Relaxed structures: Pb(111) on N-ended Ta2N(−12−11) (ε-Fe2N structure)

The metal film is strained to fit the substrate, and the learned potential PET-MAD placed it. DFT then relaxed the substrate's upper half and the film's two nearest planes, with the rest of the film rigid.

The strained film alone (40 Pb atoms), relaxed in r2SCAN+rVV10:
40
Lattice="7.2167 0 0 2.8489 14.1494 0 0 0 30.0031" pbc="T T F"
Pb 7.749 13.011 14.733
Pb 4.515 13.297 15.451
Pb 5.942 4.936 15.635
Pb 6.224 10.309 15.602
Pb 2.447 4.663 15.688
Pb 8.053 7.558 15.719
Pb 4.193 1.835 15.818
Pb 7.536 2.062 15.8
Pb 4.183 7.708 15.787
Pb 2.543 10.706 15.791
Pb 6.847 12.766 17.815
Pb 4.261 4.247 18.449
Pb 7.951 4.161 18.442
Pb 3.202 12.71 18.438
Pb 6.266 6.973 18.471
Pb 2.554 7.081 18.543
Pb 2.32 1.323 18.551
Pb 5.871 1.369 18.639
Pb 4.762 9.877 18.556
Pb 8.223 9.956 18.603
Pb 3.981 2.26 21.52
Pb 7.589 2.26 21.52
Pb 2.386 5.09 21.52
Pb 5.994 5.09 21.52
Pb 4.399 7.92 21.52
Pb 8.007 7.92 21.52
Pb 2.804 10.749 21.52
Pb 6.412 10.749 21.52
Pb 4.817 13.579 21.52
Pb 8.425 13.579 21.52
Pb 0.234 0.373 24.38
Pb 3.842 0.373 24.38
Pb 2.247 3.203 24.38
Pb 5.855 3.203 24.38
Pb 4.26 6.033 24.38
Pb 7.868 6.033 24.38
Pb 2.665 8.863 24.38
Pb 6.273 8.863 24.38
Pb 4.678 11.693 24.38
Pb 8.286 11.693 24.38

The substrate's slab alone (24 N and 48 Ta atoms), relaxed in r2SCAN+rVV10:
72
Lattice="7.2167 0 0 2.8489 14.1494 0 0 0 30.0031" pbc="T T F"
N 7.007 1.796 5.5
N 3.145 6.513 5.501
N 8.431 8.871 5.5
N 4.569 13.588 5.501
Ta 7.266 3.865 5.649
Ta 5.224 6.359 5.649
Ta 8.691 10.94 5.649
Ta 6.649 13.434 5.649
Ta 1.958 1.602 5.676
Ta 3.382 8.676 5.676
Ta 4.875 1.981 5.88
Ta 2.906 4.387 5.88
Ta 6.299 9.056 5.88
Ta 4.33 11.462 5.88
Ta 8.278 6.776 5.95
Ta 9.702 13.851 5.95
N 6.759 5.533 6.813
N 8.183 12.608 6.813
Ta 7.16 1.908 7.843
Ta 5.253 4.3 7.81
Ta 3.284 6.641 7.844
Ta 8.584 8.983 7.843
Ta 6.677 11.374 7.81
Ta 4.708 13.716 7.844
N 5.013 2.166 7.97
N 3.113 4.486 7.971
N 6.437 9.24 7.97
N 4.537 11.561 7.971
Ta 4.836 0.018 8.198
Ta 2.894 2.368 8.208
Ta 0.973 4.736 8.197
Ta 6.26 7.093 8.198
Ta 4.318 9.442 8.208
Ta 2.398 11.811 8.197
N 1.424 1.166 9.18
N 2.849 8.241 9.18
Ta 5.22 2.312 10.129
Ta 3.297 4.66 10.129
Ta 6.644 9.386 10.129
Ta 4.721 11.734 10.129
Ta 8.61 7.049 10.199
Ta 10.035 14.123 10.199
N 5.065 0.176 10.375
N 1.173 4.93 10.375
N 6.489 7.251 10.375
N 2.597 12.005 10.375
Ta 2.927 0.447 10.511
Ta 1.016 2.781 10.511
Ta 6.256 5.122 10.54
Ta 4.351 7.522 10.511
Ta 2.441 9.855 10.511
Ta 7.681 12.197 10.54
N 4.735 3.876 11.488
N 6.159 10.951 11.488
Ta 3.233 2.647 12.396
Ta 4.658 9.722 12.396
Ta 5.227 0.345 12.538
Ta 1.371 5.056 12.537
Ta 6.652 7.42 12.538
Ta 2.795 12.131 12.537
Ta 6.292 3.037 12.612
Ta 4.219 5.569 12.612
Ta 7.717 10.111 12.612
Ta 5.644 12.644 12.612
N 3.087 0.566 12.834
Ta 0.91 0.745 12.796
N 1.164 2.914 12.834
N 4.511 7.641 12.834
Ta 2.334 7.819 12.796
N 2.589 9.989 12.834
N 8.124 6.651 13.644
N 9.549 13.726 13.644

The strained film alone (40 Pb atoms), relaxed in r2SCAN+rVV10:
40
Lattice="7.2167 0 0 2.8489 14.1494 0 0 0 30.0031" pbc="T T F"
Pb 0.719 1.15 15.821
Pb 4.327 1.15 15.821
Pb 2.732 3.98 15.821
Pb 6.34 3.98 15.821
Pb 4.745 6.81 15.821
Pb 8.353 6.81 15.821
Pb 3.15 9.64 15.821
Pb 6.758 9.64 15.821
Pb 5.163 12.47 15.821
Pb 8.771 12.47 15.821
Pb 2.484 1.96 18.58
Pb 6.092 1.96 18.58
Pb 4.497 4.79 18.58
Pb 8.105 4.79 18.58
Pb 2.902 7.62 18.58
Pb 6.51 7.62 18.58
Pb 4.915 10.45 18.58
Pb 8.523 10.45 18.58
Pb 3.32 13.279 18.58
Pb 6.928 13.279 18.58
Pb 4.063 2.673 21.637
Pb 7.672 2.673 21.637
Pb 2.468 5.503 21.637
Pb 6.076 5.503 21.637
Pb 4.481 8.333 21.637
Pb 8.089 8.333 21.637
Pb 2.886 11.163 21.637
Pb 6.494 11.163 21.637
Pb 4.899 13.993 21.637
Pb 8.507 13.993 21.637
Pb 0.316 0.787 24.497
Pb 3.924 0.787 24.497
Pb 2.329 3.616 24.497
Pb 5.937 3.616 24.497
Pb 4.342 6.446 24.497
Pb 7.95 6.446 24.497
Pb 2.747 9.276 24.497
Pb 6.355 9.276 24.497
Pb 4.76 12.106 24.497
Pb 8.368 12.106 24.497
